Relaxed crystal structures

Mg2TaBO6 (Pnma), relaxed in r2SCAN:
{"group": "Pbnm", "cell": {"a": 4.498, "b": 10.065, "c": 8.76}, "sites": [["Mg", "8d", 0.9773, 0.6346, 0.4337], ["Ta", "4c", 0.9733, 0.9164, 0.25], ["B", "4c", 0.406, 0.7239, 0.25], ["O", "4c", 0.7267, 0.7265, 0.25], ["O", "4c", 0.2857, 0.5811, 0.25], ["O", "8d", 0.2572, 0.7901, 0.1175], ["O", "8d", 0.7408, 0.9618, 0.0859]]}

Mg2SbBO6 (Pnma), relaxed in r2SCAN:
{"group": "Pbnm", "cell": {"a": 4.493, "b": 9.985, "c": 8.824}, "sites": [["Mg", "8d", 0.9776, 0.6308, 0.4347], ["Sb", "4c", 0.9692, 0.9095, 0.25], ["B", "4c", 0.4041, 0.72, 0.25], ["O", "4c", 0.7251, 0.7243, 0.25], ["O", "4c", 0.2821, 0.5796, 0.25], ["O", "8d", 0.2508, 0.7913, 0.1192], ["O", "8d", 0.7405, 0.9626, 0.0821]]}
